Relaxed structures: monolayer arsenene on Au(100)

The learned potential PET-MAD placed the sheet on the contact. DFT then relaxed the sheet and the contact's outer planes.

The sheet on a slab of the contact (As32Au105), relaxed in r2SCAN+rVV10:
137
Lattice="-10.6782 6.1651 0 -12.458 -9.2476 0 0 0 26.2843" pbc="T T F"
Au -13.221 -6.459 7.098
Au -10.424 -5.725 7.098
Au -7.627 -4.991 7.098
Au -16.78 -4.404 7.098
Au -13.983 -3.67 7.098
Au -11.187 -2.936 7.098
Au -20.34 -2.349 7.098
Au -8.39 -2.202 7.098
Au -17.543 -1.615 7.098
Au -5.593 -1.468 7.098
Au -14.746 -0.881 7.098
Au -2.797 -0.734 7.098
Au -11.95 -0.147 7.098
Au 0 0 7.098
Au -9.153 0.587 7.098
Au -6.356 1.321 7.098
Au -15.509 1.908 7.098
Au -3.559 2.055 7.098
Au -12.712 2.642 7.098
Au -9.915 3.376 7.098
Au -7.119 4.11 7.098
Au -11.441 -7.486 9.136
Au -15 -5.431 9.136
Au -12.204 -4.697 9.136
Au -9.407 -3.963 9.136
Au -18.56 -3.376 9.136
Au -6.61 -3.229 9.136
Au -15.763 -2.642 9.136
Au -3.814 -2.495 9.136
Au -12.966 -1.908 9.136
Au -10.17 -1.174 9.136
Au -19.323 -0.587 9.136
Au -7.373 -0.44 9.136
Au -16.526 0.147 9.136
Au -4.576 0.294 9.136
Au -13.729 0.881 9.136
Au -1.78 1.028 9.136
Au -10.932 1.615 9.136
Au -8.136 2.349 9.136
Au -5.339 3.083 9.136
Au -11.695 4.404 9.136
Au -8.899 5.138 9.136
Au -13.221 -6.459 11.2
Au -10.424 -5.725 11.2
Au -7.627 -4.991 11.2
Au -16.78 -4.404 11.2
Au -13.983 -3.67 11.2
Au -11.187 -2.936 11.2
Au -20.34 -2.349 11.2
Au -8.39 -2.202 11.2
Au -17.543 -1.615 11.2
Au -5.593 -1.468 11.2
Au -14.746 -0.881 11.2
Au -2.797 -0.734 11.2
Au -11.95 -0.147 11.2
Au 0 0 11.2
Au -9.153 0.587 11.2
Au -6.356 1.321 11.2
Au -15.509 1.908 11.2
Au -3.559 2.055 11.2
Au -12.712 2.642 11.2
Au -9.915 3.376 11.2
Au -7.119 4.11 11.2
Au -11.441 -7.486 13.265
Au -15 -5.431 13.265
Au -12.204 -4.697 13.265
Au -9.407 -3.963 13.265
Au -18.56 -3.376 13.265
Au -6.61 -3.229 13.265
Au -15.763 -2.642 13.265
Au -3.814 -2.495 13.265
Au -12.966 -1.908 13.265
Au -10.17 -1.174 13.265
Au -19.323 -0.587 13.265
Au -7.373 -0.44 13.265
Au -16.526 0.147 13.265
Au -4.576 0.294 13.265
Au -13.729 0.881 13.265
Au -1.78 1.028 13.265
Au -10.932 1.615 13.265
Au -8.136 2.349 13.265
Au -5.339 3.082 13.265
Au -11.695 4.404 13.265
Au -8.899 5.138 13.265
Au -16.067 -7.156 15.325
Au -7.574 -5.011 15.321
Au -16.819 -4.389 15.342
Au -14.046 -3.639 15.326
Au -20.282 -2.383 15.32
Au -17.489 -1.615 15.277
Au -5.583 -1.458 15.321
Au -14.744 -0.82 15.348
Au -2.8 -0.659 15.347
Au -11.963 -0.154 15.321
Au -9.187 0.518 15.324
Au -15.46 1.966 15.317
Au -9.879 3.342 15.321
Au -7.101 4.056 15.282
Au -12.444 -9.222 15.351
Au -13.279 -6.418 15.356
Au -10.435 -5.742 15.351
Au -11.257 -2.959 15.35
Au -8.422 -2.252 15.353
Au -6.406 1.282 15.351
Au -12.685 2.699 15.353
As -17.537 -5.934 17.718
As -15.774 -2.896 17.709
As -13.984 -5.965 17.849
As -12.212 -2.86 17.831
As -19.445 -2.813 17.777
As -5.15 -2.838 17.765
As -14.062 0.173 17.788
As -10.483 0.235 17.772
As -3.333 0.204 17.822
As -17.645 0.278 17.773
As -6.883 0.292 17.804
As -8.756 3.331 17.77
As -12.283 -9.033 17.892
As -10.479 -5.908 17.896
As -8.68 -2.792 17.866
As -12.3 3.267 17.857
As -19.369 -4.9 19.102
As -17.594 -1.83 19.093
As -14.051 -8.01 19.242
As -15.815 -4.902 19.165
As -12.248 -4.889 19.245
As -8.679 -4.88 19.229
As -14.05 -1.85 19.184
As -3.397 -1.858 19.206
As -21.155 -1.826 19.239
As -10.463 -1.773 19.214
As -6.885 -1.786 19.199
As -15.844 1.248 19.154
As -12.273 1.214 19.196
As -8.7 1.296 19.166
As -5.117 1.289 19.188
As -10.491 4.309 19.224

The sheet on a slab of the contact (As32Au126), relaxed in r2SCAN+rVV10:
158
Lattice="-10.6782 6.1651 0 -12.458 -9.2476 0 0 0 28.3967" pbc="T T F"
Au -11.441 -7.486 7.137
Au -15 -5.431 7.137
Au -12.204 -4.697 7.137
Au -9.407 -3.963 7.137
Au -18.56 -3.376 7.137
Au -6.61 -3.229 7.137
Au -15.763 -2.642 7.137
Au -3.814 -2.495 7.137
Au -12.966 -1.908 7.137
Au -10.17 -1.174 7.137
Au -19.323 -0.587 7.137
Au -7.373 -0.44 7.137
Au -16.526 0.147 7.137
Au -4.576 0.294 7.137
Au -13.729 0.881 7.137
Au -1.78 1.028 7.137
Au -10.932 1.615 7.137
Au -8.136 2.349 7.137
Au -5.339 3.083 7.137
Au -11.695 4.404 7.137
Au -8.899 5.138 7.137
Au -13.221 -6.459 9.173
Au -10.424 -5.725 9.173
Au -7.627 -4.991 9.173
Au -16.78 -4.404 9.173
Au -13.983 -3.67 9.173
Au -11.187 -2.936 9.173
Au -20.34 -2.349 9.173
Au -8.39 -2.202 9.173
Au -17.543 -1.615 9.173
Au -5.593 -1.468 9.173
Au -14.746 -0.881 9.173
Au -2.797 -0.734 9.173
Au -11.95 -0.147 9.173
Au 0 0 9.173
Au -9.153 0.587 9.173
Au -6.356 1.321 9.173
Au -15.509 1.908 9.173
Au -3.559 2.055 9.173
Au -12.712 2.642 9.173
Au -9.915 3.376 9.173
Au -7.119 4.11 9.173
Au -11.441 -7.486 11.229
Au -15 -5.431 11.229
Au -12.204 -4.697 11.229
Au -9.407 -3.963 11.229
Au -18.56 -3.376 11.229
Au -6.61 -3.229 11.229
Au -15.763 -2.642 11.229
Au -3.814 -2.495 11.229
Au -12.966 -1.908 11.229
Au -10.17 -1.174 11.229
Au -19.323 -0.587 11.229
Au -7.373 -0.44 11.229
Au -16.526 0.147 11.229
Au -4.576 0.294 11.229
Au -13.729 0.881 11.229
Au -1.78 1.028 11.229
Au -10.932 1.615 11.229
Au -8.136 2.349 11.229
Au -5.339 3.083 11.229
Au -11.695 4.404 11.229
Au -8.899 5.138 11.229
Au -13.221 -6.459 13.29
Au -10.424 -5.725 13.29
Au -7.627 -4.991 13.29
Au -16.78 -4.404 13.29
Au -13.983 -3.67 13.29
Au -11.187 -2.936 13.29
Au -20.34 -2.349 13.29
Au -8.39 -2.202 13.29
Au -17.543 -1.615 13.29
Au -5.593 -1.468 13.29
Au -14.746 -0.881 13.29
Au -2.797 -0.734 13.29
Au -11.95 -0.147 13.29
Au 0 0 13.29
Au -9.153 0.587 13.29
Au -6.356 1.321 13.29
Au -15.509 1.908 13.29
Au -3.559 2.055 13.29
Au -12.712 2.642 13.29
Au -9.915 3.376 13.29
Au -7.119 4.11 13.29
Au -11.441 -7.486 15.352
Au -15 -5.431 15.352
Au -12.204 -4.697 15.352
Au -9.407 -3.963 15.352
Au -18.56 -3.376 15.352
Au -6.61 -3.229 15.352
Au -15.763 -2.642 15.352
Au -3.814 -2.495 15.352
Au -12.966 -1.908 15.352
Au -10.17 -1.174 15.352
Au -19.323 -0.587 15.352
Au -7.373 -0.44 15.352
Au -16.526 0.147 15.352
Au -4.576 0.294 15.352
Au -13.729 0.881 15.352
Au -1.78 1.028 15.352
Au -10.932 1.615 15.352
Au -8.136 2.349 15.352
Au -5.339 3.082 15.352
Au -11.695 4.404 15.352
Au -8.899 5.138 15.352
Au -15.975 -7.191 17.359
Au -13.225 -6.408 17.429
Au -10.438 -5.735 17.408
Au -7.66 -5.053 17.408
Au -16.729 -4.416 17.405
Au -13.939 -3.619 17.398
Au -11.165 -2.888 17.435
Au -20.402 -2.368 17.434
Au -8.361 -2.238 17.405
Au -17.568 -1.656 17.435
Au -5.584 -1.516 17.367
Au -14.729 -0.87 17.408
Au -2.836 -0.719 17.426
Au -11.948 -0.079 17.429
Au -0.054 0.025 17.407
Au -9.138 0.608 17.435
Au -6.307 1.29 17.404
Au -15.552 1.876 17.432
Au -12.751 2.675 17.407
Au -9.964 3.413 17.439
Au -7.124 4.096 17.435
As -16.091 -5.29 19.843
As -3.531 -2.253 19.781
As -14.275 -2.236 19.838
As -7.2 -2.24 19.839
As -1.765 0.788 19.766
As -5.431 0.863 19.848
As -12.503 -5.391 19.851
As -8.929 -5.336 19.851
As -21.337 -2.265 19.913
As -10.748 -2.301 19.933
As -17.808 -2.196 19.947
As -12.459 0.803 19.899
As -16.011 0.885 19.878
As -10.653 3.879 19.927
As -8.953 0.811 19.972
As -7.148 3.935 19.976
As -14.284 -4.321 21.224
As -7.144 -4.274 21.242
As -5.353 -1.224 21.177
As -1.809 -1.218 21.23
As -3.575 1.847 21.166
As -12.501 -7.416 21.251
As -10.719 -4.354 21.274
As -17.8 -4.285 21.306
As -12.523 -1.257 21.285
As -8.935 -1.263 21.299
As -19.592 -1.178 21.299
As -16.009 -1.19 21.278
As -10.722 1.837 21.324
As -7.141 1.849 21.315
As -14.244 1.889 21.259
As -8.92 4.954 21.328
